Relaxed surfaces of Ba6Sn7S20 (C2/c)

Miller indices refer to the conventional cell with roughly a = 24.5 Å, b = 6.4 Å, c = 23.1 Å, beta = 90.1°. A slab's termination, or an adsorbate's site, needn't be the most stable one. Unless it was free, the lattice is the bulk crystal's, which may come from another functional.

A (10-1) slab (24 Ba, 80 S and 28 Sn atoms), relaxed in r2SCAN+rVV10:
132
Lattice="6.3659 0 0 0 33.8549 0 0 0 34.2201" pbc="T T F"
Ba 4.487 3.511 8.55
S 1.324 4.127 8.491
Ba 5.062 20.439 8.55
S 1.859 21.054 8.491
S 1.858 8.34 8.578
S 1.325 25.268 8.578
Sn 0.906 6.375 9.27
Sn 2.277 23.302 9.27
S 4.827 6.507 9.366
S 4.722 23.435 9.366
S 5.489 0.897 9.776
S 4.06 17.825 9.776
S 5.773 11.934 10.694
S 3.775 28.861 10.694
Ba 2.079 10.413 10.911
Ba 1.104 27.341 10.911
Ba 1.117 2.688 11.525
Ba 2.066 19.615 11.525
S 4.167 3.793 11.659
S 1.032 5.976 11.744
Sn 4.938 16.854 11.747
S 5.381 20.721 11.659
S 2.151 22.904 11.744
Sn 4.61 33.781 11.747
Sn 4.968 6.075 11.862
Sn 4.581 23.002 11.862
S 0.875 16.775 12.024
S 2.308 33.702 12.024
S 3.753 8.11 12.42
S 3.685 14.847 12.374
S 5.795 25.037 12.42
S 5.864 31.774 12.374
Sn 5.29 13.035 12.692
Sn 4.259 29.963 12.692
S 5.641 1.238 13.639
S 3.561 11.46 13.601
S 3.907 18.166 13.639
S 5.988 28.387 13.601
S 0.766 9.399 13.821
S 2.417 26.326 13.821
Sn 4.829 9.459 14.245
Sn 4.72 26.386 14.245
Sn 4.395 3.184 14.371
S 0.59 13.468 14.365
Sn 5.154 20.112 14.371
S 2.593 30.395 14.365
S 5.135 5.515 14.472
S 4.413 22.442 14.472
S 2.041 3.022 14.677
Ba 1.927 6.566 14.696
S 1.141 19.95 14.677
Ba 1.256 23.494 14.696
Ba 1.675 16.459 15.128
Ba 1.508 33.386 15.128
S 3.873 8.542 16.222
S 4.836 15.964 16.219
S 5.676 25.47 16.222
S 4.713 32.891 16.219
Ba 1.873 11.024 16.335
Ba 1.31 27.952 16.335
S 5.062 11.578 16.734
Sn 5.726 13.855 16.705
S 4.487 28.505 16.734
Sn 3.823 30.782 16.705
S 4.918 2.856 16.813
S 4.631 19.783 16.813
S 1.735 14.072 17.407
S 1.448 30.999 17.407
Sn 2.543 3.073 17.515
S 1.879 5.35 17.486
Sn 0.64 20 17.515
S 1.304 22.277 17.486
Ba 5.056 5.903 17.885
Ba 4.493 22.831 17.885
S 1.653 0.964 18.001
S 0.69 8.385 17.998
S 1.53 17.891 18.001
S 2.493 25.313 17.998
Ba 4.858 0.468 19.092
Ba 4.691 17.396 19.092
Ba 5.11 10.361 19.524
S 5.224 13.905 19.543
Ba 4.439 27.289 19.524
S 4.324 30.832 19.543
S 1.953 11.413 19.748
S 1.23 28.34 19.748
Sn 1.212 13.743 19.849
Sn 1.971 30.671 19.849
S 3.773 3.46 19.855
S 5.776 20.387 19.855
Sn 1.646 7.469 19.975
Sn 1.537 24.396 19.975
S 3.948 7.529 20.4
S 5.6 24.456 20.4
S 0.378 5.468 20.62
S 2.459 15.689 20.581
S 2.805 22.395 20.62
S 0.724 32.617 20.581
Sn 2.107 3.892 21.528
Sn 1.076 20.82 21.528
S 0.502 2.081 21.846
S 0.57 8.818 21.8
S 2.681 19.008 21.846
S 2.613 25.745 21.8
S 4.058 0.153 22.197
S 5.491 17.08 22.197
Sn 1.785 10.853 22.358
Sn 1.398 27.78 22.358
Sn 1.756 0.074 22.474
S 4.215 10.951 22.476
Sn 1.427 17.001 22.474
S 5.334 27.878 22.476
S 0.984 13.134 22.561
S 2.198 30.061 22.561
Ba 4.3 14.24 22.696
Ba 5.249 31.167 22.696
Ba 5.262 6.514 23.309
Ba 4.287 23.442 23.309
S 2.59 4.994 23.526
S 0.593 21.921 23.526
S 2.306 16.03 24.444
S 0.877 32.958 24.444
S 1.644 10.42 24.854
Sn 4.089 10.553 24.95
S 1.539 27.348 24.854
Sn 5.46 27.48 24.95
S 5.041 8.587 25.642
S 4.508 25.515 25.642
S 4.507 12.801 25.729
Ba 1.304 13.416 25.67
S 5.041 29.728 25.729
Ba 1.879 30.343 25.67

A (10-1) slab (36 Ba, 120 S and 42 Sn atoms), relaxed in r2SCAN+rVV10:
198
Lattice="6.3659 0 0 0 33.8549 0 0 0 42.6052" pbc="T T F"
S 1.368 4.12 8.433
S 1.815 21.048 8.433
Ba 4.53 3.493 8.498
Ba 5.019 20.42 8.498
S 1.891 8.355 8.607
S 1.292 25.282 8.607
Sn 0.948 6.365 9.239
Sn 2.235 23.292 9.239
S 4.866 6.482 9.331
S 4.683 23.41 9.331
S 5.473 0.846 9.735
S 4.076 17.774 9.735
S 5.753 11.868 10.76
S 3.796 28.796 10.76
Ba 2.101 10.412 10.976
Ba 1.082 27.34 10.976
Ba 1.143 2.629 11.445
Ba 2.04 19.556 11.445
S 4.2 3.773 11.6
S 5.349 20.7 11.6
S 1.076 5.924 11.7
Sn 4.929 16.803 11.72
S 2.107 22.852 11.7
Sn 4.62 33.73 11.72
Sn 5.011 6.061 11.83
Sn 4.538 22.988 11.83
S 0.866 16.718 12.002
S 2.316 33.646 12.002
S 3.808 8.11 12.383
S 3.691 14.794 12.386
S 5.741 25.038 12.383
S 5.857 31.722 12.386
Sn 5.291 12.979 12.758
Sn 4.258 29.906 12.758
S 5.659 1.202 13.59
S 3.89 18.129 13.59
S 3.577 11.426 13.711
S 5.972 28.354 13.711
S 0.793 9.382 13.899
S 2.39 26.31 13.899
Sn 4.426 3.182 14.264
Sn 4.846 9.399 14.267
Sn 5.123 20.11 14.264
Sn 4.702 26.327 14.267
S 5.163 5.511 14.404
S 0.609 13.371 14.427
S 4.386 22.439 14.404
S 2.574 30.299 14.427
S 2.055 3.046 14.572
Ba 1.963 6.526 14.645
S 1.128 19.974 14.572
Ba 1.22 23.453 14.645
Ba 1.712 16.349 15.084
Ba 1.471 33.277 15.084
S 3.874 8.468 16.22
S 4.866 15.88 16.172
S 5.675 25.396 16.22
S 4.683 32.807 16.172
Ba 1.915 10.964 16.486
Ba 1.267 27.891 16.486
S 4.889 2.902 16.704
S 4.66 19.829 16.704
Sn 5.768 13.796 16.77
Sn 3.781 30.723 16.77
S 5.105 11.525 16.916
S 4.444 28.453 16.916
Sn 2.478 3.106 17.301
Sn 0.705 20.033 17.301
S 1.796 5.378 17.47
S 1.768 14.06 17.475
S 1.387 22.305 17.47
S 1.415 30.987 17.475
S 1.599 0.997 17.86
S 1.584 17.924 17.86
Ba 5.053 5.958 17.987
Ba 4.496 22.885 17.987
S 0.62 8.505 18.226
S 2.563 25.432 18.226
Ba 4.792 0.48 18.934
Ba 4.756 17.408 18.934
S 3.738 3.438 19.613
S 5.297 14.003 19.62
S 5.81 20.366 19.613
S 4.252 30.93 19.62
Ba 5.189 10.596 19.868
Ba 4.36 27.523 19.868
S 2.086 11.523 19.95
Sn 1.287 13.821 19.963
S 1.097 28.45 19.95
Sn 1.896 30.749 19.963
Sn 1.655 7.714 20.197
Sn 1.528 24.641 20.197
S 3.977 7.688 20.463
S 5.572 24.616 20.463
S 2.529 15.828 20.564
S 0.654 32.755 20.564
S 0.457 5.705 20.947
S 2.725 22.632 20.947
Sn 2.155 3.98 21.303
Sn 1.028 20.907 21.303
S 0.457 2.255 21.659
S 2.725 19.183 21.659
S 0.654 9.06 22.041
S 2.529 25.987 22.041
S 3.977 0.271 22.142
S 5.572 17.199 22.142
Sn 1.655 0.246 22.409
Sn 1.528 17.174 22.409
Sn 1.896 11.066 22.642
Sn 1.287 27.993 22.642
S 1.097 13.365 22.655
Ba 4.36 14.291 22.737
S 2.086 30.292 22.655
Ba 5.189 31.219 22.737
S 3.738 4.522 22.992
S 4.252 10.885 22.985
S 5.81 21.449 22.992
S 5.297 27.812 22.985
Ba 4.792 7.479 23.671
Ba 4.756 24.407 23.671
S 2.563 16.382 24.379
S 0.62 33.31 24.379
Ba 5.053 2.002 24.618
Ba 4.496 18.93 24.618
S 1.599 6.963 24.745
S 1.584 23.89 24.745
S 1.796 2.582 25.135
S 1.415 10.827 25.13
S 1.387 19.509 25.135
S 1.768 27.755 25.13
Sn 2.478 4.854 25.304
Sn 0.705 21.781 25.304
S 4.444 13.362 25.689
S 5.105 30.289 25.689
Sn 3.781 11.091 25.835
Sn 5.768 28.019 25.835
S 4.889 5.058 25.901
S 4.66 21.986 25.901
Ba 1.267 13.923 26.119
Ba 1.915 30.851 26.119
S 4.683 9.007 26.433
S 5.675 16.419 26.385
S 4.866 25.935 26.433
S 3.874 33.346 26.385
Ba 1.471 8.538 27.521
Ba 1.712 25.465 27.521
Ba 1.963 1.434 27.961
S 2.055 4.913 28.033
Ba 1.22 18.362 27.961
S 1.128 21.841 28.033
S 5.163 2.449 28.201
S 2.574 11.516 28.178
S 4.386 19.376 28.201
S 0.609 28.443 28.178
Sn 4.426 4.778 28.342
Sn 4.702 15.488 28.338
Sn 5.123 21.705 28.342
Sn 4.846 32.415 28.338
S 2.39 15.505 28.707
S 0.793 32.432 28.707
S 5.972 13.461 28.894
S 3.577 30.388 28.894
S 5.659 6.758 29.015
S 3.89 23.685 29.015
Sn 4.258 11.908 29.847
Sn 5.291 28.836 29.847
S 5.857 10.093 30.219
S 5.741 16.777 30.223
S 3.691 27.02 30.219
S 3.808 33.704 30.223
S 2.316 8.169 30.603
S 0.866 25.096 30.603
Sn 5.011 1.899 30.775
Sn 4.538 18.826 30.775
S 1.076 2.035 30.905
Sn 4.62 8.085 30.885
S 2.107 18.963 30.905
Sn 4.929 25.012 30.885
S 4.2 4.187 31.006
S 5.349 21.115 31.006
Ba 1.143 5.331 31.16
Ba 2.04 22.259 31.16
Ba 1.082 14.475 31.629
Ba 2.101 31.402 31.629
S 3.796 13.019 31.845
S 5.753 29.946 31.845
S 5.473 7.113 32.87
S 4.076 24.041 32.87
S 4.866 1.478 33.274
S 4.683 18.405 33.274
Sn 0.948 1.595 33.366
Sn 2.235 18.523 33.366
S 1.292 16.533 33.998
S 1.891 33.46 33.998
Ba 4.53 4.467 34.107
Ba 5.019 21.395 34.107
S 1.368 3.84 34.172
S 1.815 20.767 34.172

A (31-1) slab (36 Ba, 120 S and 42 Sn atoms), relaxed in r2SCAN+rVV10 with the first 116 atoms held:
198
Lattice="15.5534 0 0 -3.7705 23.685 0 0 0 33.2558" pbc="T T F"
Sn -1.249 17.324 12.194
Ba 5.414 20.87 12.342
S -2.875 19.021 12.57
S 9.924 11.374 12.705
S 1.168 1.042 12.754
Sn 4.6 11.516 12.822
S -0.769 12.899 12.82
S 7.045 16.614 12.806
Sn 3.273 2.065 13.04
S 11.526 3.804 13.19
S 7.886 1.462 13.296
S 1.551 6.595 13.304
Sn 2.339 23.463 13.293
Sn 3.84 7.477 13.397
S 2.982 9.815 13.484
Sn 1.848 19.349 13.531
S 7.418 23.389 13.484
S 9.85 7.797 13.754
Ba -0.173 9.965 13.814
Sn 11.548 9.457 13.863
Ba -2.13 21.828 13.905
S 13.344 7.518 14.1
S 5.393 13.474 14.058
S 4.016 18.589 14.084
S 4.142 3.955 14.19
S -1.561 16.167 14.25
S 7.641 19.73 14.16
S 7.767 5.096 14.266
S 6.39 10.211 14.292
Ba 13.913 1.857 14.445
Ba 11.956 13.72 14.536
Sn 0.234 14.228 14.487
S 1.933 15.888 14.596
Sn 9.935 4.336 14.819
S 4.365 0.296 14.866
S 8.801 13.87 14.866
Sn 7.943 16.208 14.953
S 10.232 17.09 15.047
Sn 9.444 0.222 15.057
S 3.897 22.223 15.055
S 0.257 19.881 15.16
Sn 8.51 21.62 15.31
S 4.738 7.071 15.545
S 12.552 10.786 15.531
Sn 7.183 12.169 15.528
S 1.859 12.311 15.645
S 10.615 22.643 15.596
S 14.658 4.664 15.781
Ba 6.369 2.815 16.008
Sn 13.032 6.361 16.157
S 9.572 2.338 16.264
Ba 7.891 7.565 16.297
S 1.027 2.169 16.38
S 1.194 8.303 16.351
Ba 2.267 5.255 16.459
S -2.897 19.151 16.521
Ba 3.912 9.971 16.593
S 8.919 10.71 16.642
S -1.045 14.064 16.614
S 10.772 5.623 16.735
Ba 3.962 14.803 16.663
Ba 5.608 19.519 16.796
S 6.681 16.471 16.905
S 6.848 22.604 16.876
Ba -0.016 17.209 16.959
S -1.698 22.436 16.992
Sn 10.396 18.413 17.099
Ba 1.506 21.959 17.247
S 8.77 20.11 17.475
S 6.015 12.463 17.611
S 12.813 2.13 17.66
Sn 0.691 12.605 17.727
S 10.876 13.987 17.725
S 3.137 17.703 17.711
Sn 14.918 3.154 17.946
S 7.617 4.892 18.096
Sn 2.201 0.867 18.199
S 3.978 2.551 18.201
S 13.196 7.683 18.209
Sn -0.068 8.566 18.303
S 7.28 0.793 18.39
S -0.926 10.904 18.39
Sn -2.06 20.438 18.437
S 5.941 8.886 18.659
Ba 11.472 11.054 18.72
Sn 7.64 10.545 18.768
Ba 9.515 22.917 18.811
S 9.436 8.607 19.006
S 1.485 14.563 18.964
S 0.108 19.678 18.99
S 0.234 5.044 19.095
S 3.732 20.819 19.066
S 3.859 6.185 19.172
S 2.481 11.3 19.198
S 10.084 17.256 19.155
Ba 10.005 2.946 19.351
Ba 8.047 14.808 19.441
Sn 11.88 15.317 19.393
S -1.975 16.977 19.502
Sn 6.026 5.425 19.725
S 0.457 1.385 19.772
S 4.893 14.959 19.771
Sn 4.034 17.297 19.859
Sn 5.535 1.311 19.963
S 6.323 18.179 19.952
S -0.011 23.311 19.96
S 11.902 20.97 20.066
Sn 4.602 22.709 20.215
S 8.644 11.875 20.436
Sn 3.275 13.258 20.434
S 10.477 0.047 20.502
S 0.829 8.159 20.45
S -2.049 13.4 20.55
S 10.75 5.753 20.686
Ba 2.461 3.904 20.914
Sn 9.124 7.45 21.062
S 3.541 11.642 7.843
S -0.034 2.953 8.166
S 11.246 22.412 8.728
S 10.973 19.291 8.858
S 10.42 13.812 9.068
S 10.245 17.384 9.209
S 11.671 4.007 9.377
S 1.232 7.104 9.447
Sn 4.422 12.882 9.563
Ba 1.651 0.877 9.714
Sn 13.898 3.326 9.735
S 10.072 8.497 9.821
S 5.612 14.869 9.789
Ba 3.08 9.442 9.936
S 7.201 22.355 9.968
Sn 11.609 15.483 10.133
S -1.596 16.135 10.107
Sn 11.18 10.709 10.342
Sn 9.501 22.731 10.308
Sn 12.256 20.646 10.486
S 2.959 3.692 10.846
S 5.906 11.17 10.786
S -1.222 21.689 10.75
Ba 10.528 1.679 11.069
Sn 1.32 5.471 11.084
S 13.593 1.289 11.242
Ba 11.924 6.593 11.36
S 5.143 7.272 11.431
S 4.929 1.147 11.46
S 2.831 12.709 11.505
Ba 8.297 13.825 11.476
S 14.675 4.599 11.719
S 1.044 18.016 11.655
Ba 5.967 4.227 11.785
Ba 7.977 9.044 11.767
S 13 9.561 11.839
S 2.246 21.375 12.013
Ba 9.617 18.385 12.105
S 10.516 21.475 12.142
Ba 3.951 15.83 12.263
S 10.769 15.557 12.358
S 12.659 9.217 20.898
Ba 3.924 8.944 20.993
S 12.912 3.299 21.114
S 5.629 3.399 21.243
Ba 13.811 6.389 21.151
S 10.428 15.213 21.417
Ba -0.103 15.73 21.489
S 8.753 20.175 21.537
Ba 1.907 20.546 21.471
S 6.831 6.758 21.601
Ba -0.422 10.949 21.78
S 5.043 12.065 21.751
S 2.732 17.502 21.824
S 2.945 23.627 21.796
Ba 11.504 18.181 21.895
S 9.835 23.485 22.013
Sn 6.555 19.303 22.172
Ba -2.653 23.095 22.187
S 4.916 21.082 22.41
S 9.096 3.085 22.506
S 1.969 13.604 22.47
Sn 11.172 4.128 22.77
Sn 13.927 2.043 22.948
Sn 12.248 14.065 22.914
S 9.471 8.638 23.149
Sn 11.819 9.29 23.123
S 0.674 2.419 23.288
Ba 4.794 15.332 23.319
S -2.197 16.277 23.434
Ba 9.994 0.212 23.542
S 2.262 9.905 23.467
Sn 9.53 21.448 23.521
Sn 3.453 11.892 23.693
S 6.643 17.669 23.809
S 11.757 20.767 23.878
S 13.183 7.39 24.047
S 13.008 10.961 24.187
S 12.455 5.483 24.398
S 12.182 2.362 24.528
S 7.909 21.821 25.089
S 4.334 13.132 25.412

A (31-1) slab (60 Ba, 200 S and 70 Sn atoms), relaxed in r2SCAN+rVV10 with the first 116 atoms held:
330
Lattice="15.5534 0 0 -3.7705 23.685 0 0 0 43.0669" pbc="T T F"
Sn 10.396 18.413 17.099
Ba 1.506 21.959 17.247
S 8.77 20.11 17.475
S 6.015 12.463 17.611
S 12.813 2.13 17.66
Sn 0.691 12.605 17.727
S 10.876 13.987 17.725
S 3.137 17.703 17.711
Sn 14.918 3.154 17.946
S 7.617 4.892 18.096
Sn 2.201 0.867 18.199
S 3.978 2.551 18.201
S 13.196 7.683 18.209
Sn -0.068 8.566 18.303
S 7.28 0.793 18.39
S -0.926 10.904 18.39
Sn -2.06 20.438 18.437
S 5.941 8.886 18.659
Ba 11.472 11.054 18.72
Sn 7.64 10.545 18.768
Ba 9.515 22.917 18.811
S 9.436 8.607 19.006
S 1.485 14.563 18.964
S 0.108 19.678 18.99
S 0.234 5.044 19.095
S 3.732 20.819 19.066
S 3.859 6.185 19.172
S 2.481 11.3 19.198
S 10.084 17.256 19.155
Ba 10.005 2.946 19.351
Ba 8.047 14.808 19.441
Sn 11.88 15.317 19.393
S -1.975 16.977 19.502
Sn 6.026 5.425 19.725
S 0.457 1.385 19.772
S 4.893 14.959 19.771
Sn 4.034 17.297 19.859
Sn 5.535 1.311 19.963
S 6.323 18.179 19.952
S -0.011 23.311 19.96
S 11.902 20.97 20.066
Sn 4.602 22.709 20.215
S 8.644 11.875 20.436
Sn 3.275 13.258 20.434
S 10.477 0.047 20.502
S 0.829 8.159 20.45
S -2.049 13.4 20.55
S 10.75 5.753 20.686
Ba 2.461 3.904 20.914
Sn 9.124 7.45 21.062
S 5.664 3.427 21.169
Ba 3.983 8.654 21.202
S 12.672 3.258 21.286
S 12.839 9.392 21.257
Ba 13.912 6.344 21.365
S 8.748 20.24 21.426
Ba 0.004 11.06 21.499
S 5.011 11.799 21.547
S 10.601 15.153 21.519
S 6.864 6.711 21.641
Ba 0.054 15.892 21.568
Ba 1.699 20.607 21.702
S 6.71 0.008 21.781
S 2.773 17.559 21.81
Ba 11.629 18.297 21.865
S 9.947 23.525 21.897
Sn 6.488 19.502 22.005
Ba -2.403 23.047 22.153
S 4.862 21.198 22.381
S 2.107 13.551 22.517
S 8.905 3.219 22.565
Sn 12.337 13.693 22.633
S 6.967 15.076 22.631
S -0.771 18.792 22.617
Sn 11.009 4.242 22.852
S 3.709 5.981 23.001
Sn 13.847 1.955 23.104
S 0.069 3.64 23.107
S 9.288 8.772 23.115
Sn 11.577 9.655 23.208
S 3.372 1.882 23.295
S 10.719 11.993 23.295
Sn 9.585 21.527 23.342
S 2.033 9.975 23.565
Ba 7.564 12.143 23.626
Ba 9.377 0.321 23.716
Sn 3.732 11.634 23.674
S 5.528 9.696 23.911
S -2.423 15.652 23.869
S 11.753 20.767 23.895
S 11.879 6.133 24.001
S -0.176 21.907 23.971
S -0.05 7.274 24.077
S -1.427 12.389 24.103
S 6.176 18.345 24.061
Ba 6.097 4.035 24.256
Ba 4.139 15.897 24.347
Sn 7.971 16.406 24.299
S 9.67 18.065 24.407
Sn 2.118 6.513 24.63
S 12.102 2.473 24.677
S 0.984 16.048 24.677
Sn 0.126 18.386 24.764
S 15.404 0.715 24.866
Sn 1.627 2.4 24.868
S 2.415 19.268 24.858
S 7.994 22.059 24.971
Sn 4.464 0.113 25.121
S 4.736 12.964 25.342
Sn -0.633 14.347 25.339
S 6.569 1.136 25.407
S 12.475 9.248 25.356
S 9.596 14.489 25.456
S 6.842 6.842 25.592
Ba 14.106 4.993 25.819
Sn 5.216 8.539 25.968
S 3.664 11.556 7.853
S -0.026 3.053 8.109
S 12.322 18.864 8.626
S 11.24 22.37 8.564
S 10.322 13.91 8.956
S 10.698 17.733 9.166
S 11.705 4.096 9.364
S 1.144 7.143 9.563
Sn 4.484 12.851 9.559
Sn 13.922 3.401 9.691
S 5.613 14.879 9.739
S 10.156 8.392 9.819
S 7.211 22.483 9.816
Ba 1.424 0.969 9.882
Ba 3.109 9.409 9.992
Sn 11.352 10.57 10.121
Sn 11.534 15.519 10.086
S -1.596 15.762 10.164
Sn 9.521 22.749 10.153
Sn -3.148 20.697 10.255
S -1.202 21.882 10.781
S 2.897 3.71 10.896
S 6.014 11.211 10.856
Ba 10.588 1.737 11.006
S 13.694 1.274 11.147
Sn 1.303 5.51 11.189
Ba 8.257 13.795 11.323
S 4.795 1.177 11.371
Ba 12.06 6.594 11.429
S 5.178 7.2 11.459
S 2.887 12.721 11.483
S 1.01 17.929 11.506
S 2.323 21.445 11.726
Ba 5.971 4.149 11.78
S 14.681 4.543 11.77
Ba 8.029 8.942 11.768
S 13.14 9.583 11.833
S 10.522 21.311 11.856
Sn -1.283 17.215 12.058
Ba 3.913 15.844 12.218
Ba 9.617 18.313 12.225
S 10.72 15.482 12.337
S -2.863 19 12.325
Ba 5.533 21.194 12.251
S 10.088 11.303 12.412
S 7.052 16.543 12.744
Sn 4.656 11.573 12.86
S -0.769 12.87 12.913
S 1.117 1.078 13.007
S 7.946 1.4 12.974
Sn 3.23 2.092 13.054
S 11.522 3.844 13.149
Sn 2.311 23.474 13.076
Sn 1.894 19.45 13.207
S 2.984 9.762 13.264
S 1.606 6.563 13.423
Sn 3.879 7.414 13.439
S 7.496 23.498 13.51
S 4.111 18.699 13.648
Sn 11.512 9.613 13.679
S 9.96 7.773 13.801
Ba -2.166 21.726 13.875
S 5.324 13.517 14.121
S 7.566 19.824 14.111
S 4.151 3.952 14.231
S 7.773 5.093 14.205
S 13.417 7.541 14.169
Ba -0.27 10.076 14.192
S -1.556 16.25 14.241
S 6.342 10.225 14.346
Ba 13.883 1.91 14.397
Ba 12.016 13.676 14.54
Sn 0.167 14.299 14.491
S 8.804 13.75 14.633
S 1.94 15.881 14.658
S 4.423 0.302 14.751
Sn 9.954 4.358 14.793
Sn 7.957 16.055 14.886
S 3.896 22.276 14.933
Sn 9.46 0.232 15.029
S 0.425 19.955 14.979
S 10.225 17.034 15.109
Sn 8.517 21.631 15.34
Sn 7.204 12.169 15.537
S 4.786 7.076 15.583
S 12.432 10.758 15.554
S 10.619 22.656 15.565
S 1.873 12.291 15.668
S 14.658 4.636 15.809
Ba 6.373 2.79 16.023
Sn 13.033 6.362 16.15
S 9.51 2.343 16.21
Ba 7.954 7.57 16.296
S 1.029 2.162 16.397
S 1.261 8.289 16.407
Ba 2.253 5.254 16.486
S -2.899 19.166 16.506
Ba 3.927 9.985 16.589
S 8.92 10.71 16.654
S -1.034 14.111 16.666
Ba 3.923 14.747 16.721
Ba 5.575 19.478 16.697
S 10.771 5.565 16.753
S 6.672 16.405 16.814
Ba -0.009 17.263 16.906
S 6.813 22.599 16.861
S -1.677 22.431 16.975
S 1.735 4.52 26.092
S 8.798 4.353 26.205
Ba 0.067 9.689 26.161
S 8.94 10.547 26.253
Ba 11.689 12.205 26.346
S 4.84 21.387 26.314
Ba 10.036 7.474 26.37
S 1.092 12.841 26.401
S 6.692 16.242 26.412
Ba 11.684 16.966 26.477
S 2.957 7.786 26.56
Ba -2.194 21.697 26.58
S 2.8 1.104 26.67
S -1.202 18.663 26.66
Ba 7.658 19.381 26.771
S 9.872 0.924 26.857
Sn 2.579 20.589 26.917
Ba 13.009 0.476 27.044
S 0.954 22.316 27.258
S -1.815 14.661 27.399
S 4.993 4.296 27.502
Sn 8.408 14.782 27.53
S 3.18 16.193 27.513
S 10.825 19.876 27.484
Sn 7.095 5.321 27.727
Sn 9.923 3.034 28.038
S 5.386 9.917 27.958
S 11.716 4.675 28.134
S -0.367 6.996 28.088
Sn 7.655 10.896 28.181
S 14.959 2.965 28.316
Sn 5.658 22.593 28.274
S 13.671 11.07 28.409
S 6.808 13.201 28.434
Ba 3.595 13.276 28.527
Sn -0.109 12.653 28.576
Ba 5.499 1.356 28.67
S 9.269 16.727 28.721
S 1.615 10.701 28.825
S 11.46 22.999 28.836
S 10.288 13.435 28.946
Ba 0.328 16.875 28.875
S 2.195 19.411 28.898
S 7.839 21.859 28.862
S 8.046 7.128 28.956
Ba 2.224 5.225 29.192
S 5.651 19.179 29.266
S 11.501 8.252 29.419
Sn 4.1 17.339 29.388
S 8.116 3.453 29.556
Sn 11.733 19.537 29.628
S -1.548 20.388 29.644
S 12.628 17.189 29.803
Sn 13.717 7.501 29.86
S 4.089 23.107 29.918
Sn 0.599 1.175 30.013
Sn 13.301 3.478 29.99
S 11.436 1.866 30.093
S 2.712 2.188 30.06
S 0.827 14.081 30.154
Sn 10.956 15.379 30.207
S 8.559 10.408 30.323
S 2.921 7.951 30.742
S 4.891 11.469 30.73
S 5.523 15.648 30.655
Ba 10.078 5.757 30.816
Ba 5.994 8.638 30.842
Ba 11.699 11.108 30.849
Sn 1.341 9.736 31.008
S 5.09 5.641 31.211
S 2.472 17.368 31.234
S 13.289 5.506 31.341
Ba 7.583 18.01 31.299
S 0.93 22.409 31.297
Ba 9.64 22.803 31.286
S -0.951 9.023 31.561
S 12.725 14.231 31.584
S 10.434 19.751 31.608
Ba 3.552 20.357 31.638
S 14.587 2.089 31.696
Ba 7.355 13.157 31.744
S 5.688 1.993 31.92
Sn -1.245 21.442 31.878
Ba 8.794 1.529 32.061
S 9.597 15.74 32.211
S -2.839 23.241 32.171
S 1.26 5.069 32.285
Sn 3.206 6.254 32.812
Sn 6.09 4.202 32.913
S 1.654 11.189 32.902
Sn 4.259 16.382 32.945
Sn 4.078 11.432 32.981
Ba 12.502 17.542 33.074
Ba 2.405 2.298 33.185
S 5.456 18.56 33.248
S 8.4 4.469 33.251
S 9.999 12.072 33.328
Sn 1.689 23.55 33.376
Sn 11.127 14.101 33.508
S -1.086 19.808 33.504
S 3.906 22.856 33.703
S 4.913 9.218 33.901
S 5.289 13.041 34.111
S 3.289 8.087 34.441
S 4.372 4.581 34.503
S 3.855 0.213 34.958
S 11.948 15.395 35.214
